Relaxed crystal structures

Ag2SnTeS2 (Imm2), relaxed in r2SCAN+rVV10:
{"group": "Imm2", "cell": {"a": 4.295, "b": 12.346, "c": 6.053}, "sites": [["Ag", "4d", 0, 0.3155, 0], ["Sn", "2a", 0, 0, 0.0825], ["Te", "2b", 0, 0.5, 0.284], ["S", "4d", 0, 0.1661, 0.286]]}

AgAuO3 (C2), relaxed in r2SCAN+rVV10:
{"group": "C2", "cell": {"a": 10.519, "b": 3.744, "c": 8.442, "beta": 130.48}, "sites": [["Ag", "4c", 0.1799, 0, 0.0937], ["Au", "4c", 0.4133, 0.2595, 0.591], ["O", "4c", 0.184, 0.1235, 0.3341], ["O", "4c", 0.6496, 0.3873, 0.8361], ["O", "2a", 0, 0.6645, 0], ["O", "2b", 0, 0.4326, 0.5]]}

Ag2TiS3 (P31m), relaxed in r2SCAN+rVV10:
{"group": "P31m", "cell": {"a": 6.442, "c": 6.544}, "sites": [["Ti", "2b", "1/3", "2/3", 0], ["Ag", "1a", 0, 0, 0.1939], ["Ag", "3c", 0.2685, 0, 0.5687], ["S", "3c", 0.3876, 0, 0.2082], ["S", "3c", 0.6201, 0, 0.7848]]}

NaAg3Ti2S6 (P31m), relaxed in r2SCAN+rVV10:
{"group": "P31m", "cell": {"a": 6.425, "c": 6.562}, "sites": [["Ti", "2b", "1/3", "2/3", 0], ["Na", "1a", 0, 0, 0.0141], ["Ag", "3c", 0.2668, 0, 0.5521], ["S", "3c", 0.3842, 0, 0.1992], ["S", "3c", 0.6224, 0, 0.7765]]}

NaAg3Ti2Se6 (P31m), relaxed in r2SCAN+rVV10:
{"group": "P31m", "cell": {"a": 6.753, "c": 6.784}, "sites": [["Ti", "2b", "1/3", "2/3", 0], ["Na", "1a", 0, 0, -0.0064], ["Ag", "3c", 0.2499, 0, 0.5556], ["Se", "3c", 0.3759, 0, 0.1973], ["Se", "3c", 0.609, 0, 0.7637]]}

NaAgTiSe3 (P-31m), relaxed in r2SCAN+rVV10:
{"group": "P-31m", "cell": {"a": 6.709, "c": 7.136}, "sites": [["Ti", "2c", "1/3", "2/3", 0], ["Na", "2d", "1/3", "2/3", 0.5], ["Ag", "2e", 0, 0, 0.2129], ["Se", "6k", 0.3821, 0, 0.2113]]}

Ag4HfTiSe6 (P3), relaxed in r2SCAN+rVV10:
{"group": "P3", "cell": {"a": 6.896, "c": 6.735}, "sites": [["Ti", "1b", "1/3", "2/3", 0], ["Hf", "1c", "2/3", "1/3", -0.055], ["Ag", "1a", 0, 0, 0.1849], ["Ag", "3d", 0.2562, 0.0155, 0.5535], ["Se", "3d", 0.3777, -0.0011, 0.185], ["Se", "3d", 0.6001, -0.018, 0.7403]]}

LiAg3Ti2Se6 (P31m), relaxed in r2SCAN+rVV10:
{"group": "P31m", "cell": {"a": 6.616, "c": 6.88}, "sites": [["Ti", "2b", "1/3", "2/3", 0], ["Li", "1a", 0, 0, -0.0212], ["Ag", "3c", 0.2574, 0, 0.547], ["Se", "3c", 0.3461, 0, 0.1856], ["Se", "3c", 0.6159, 0, 0.7662]]}

AgNbN2 (R-3m), relaxed in r2SCAN+rVV10:
{"group": "R-3m", "cell": {"a": 3.134, "c": 18.816}, "sites": [["Ag", "3a", 0, 0, 0], ["Nb", "3b", 0, 0, 0.5], ["N", "6c", 0, 0, 0.1107]]}

NaAg3Ti2Se6 (P31m), relaxed in r2SCAN+rVV10:
{"group": "P31m", "cell": {"a": 6.738, "c": 13.92}, "sites": [["Ti", "2b", "1/3", "2/3", 0], ["Ti", "2b", "1/3", "2/3", 0.4905], ["Na", "2b", "1/3", "2/3", 0.7452], ["Ag", "1a", 0, 0, 0.1047], ["Ag", "1a", 0, 0, 0.5864], ["Ag", "1a", 0, 0, 0.889], ["Ag", "3c", 0.2534, 0, 0.2808], ["Se", "3c", 0.3882, 0, 0.1052], ["Se", "3c", 0.6112, 0, 0.3819], ["Se", "3c", 0.3801, 0, 0.5962], ["Se", "3c", 0.6188, 0, 0.8917]]}

NaAg3Ti2Se6 (Cm), relaxed in r2SCAN+rVV10:
{"group": "Cm", "cell": {"a": 6.733, "b": 11.591, "c": 7.327, "beta": 108.9}, "sites": [["Na", "2a", 0.007, 0, 0.02], ["Ti", "4b", -0.0121, 0.3398, -0.0501], ["Ag", "2a", 0.837, 0, 0.5467], ["Ag", "4b", 0.3457, 0.1735, 0.511], ["Se", "2a", 0.6637, 0, 0.1756], ["Se", "4b", 0.257, 0.1983, 0.1542], ["Se", "2a", 0.2611, 0, 0.7252], ["Se", "4b", 0.7445, 0.1738, 0.7494]]}

NaAg3Ti2Se6 (P1), relaxed in r2SCAN+rVV10:
{"group": "P1", "cell": {"a": 6.499, "b": 6.678, "c": 6.978, "alpha": 96.55, "beta": 96.83, "gamma": 118.64}, "sites": [["Na", "1a", 0, 0, 0], ["Ag", "1a", 0.3576, 0.6795, 0.0266], ["Ag", "1a", 0.6068, 0.407, 0.9704], ["Ag", "1a", 0.8293, 0.1533, 0.5328], ["Ti", "1a", 0.2321, 0.7968, 0.4505], ["Ti", "1a", 0.5606, 0.4626, 0.5281], ["Se", "1a", 0.1737, 0.4275, 0.2802], ["Se", "1a", 0.2506, 0.1589, 0.6776], ["Se", "1a", 0.4678, 0.0925, 0.2592], ["Se", "1a", 0.5462, 0.8094, 0.718], ["Se", "1a", 0.8148, 0.7154, 0.2962], ["Se", "1a", 0.944, 0.5693, 0.7345]]}
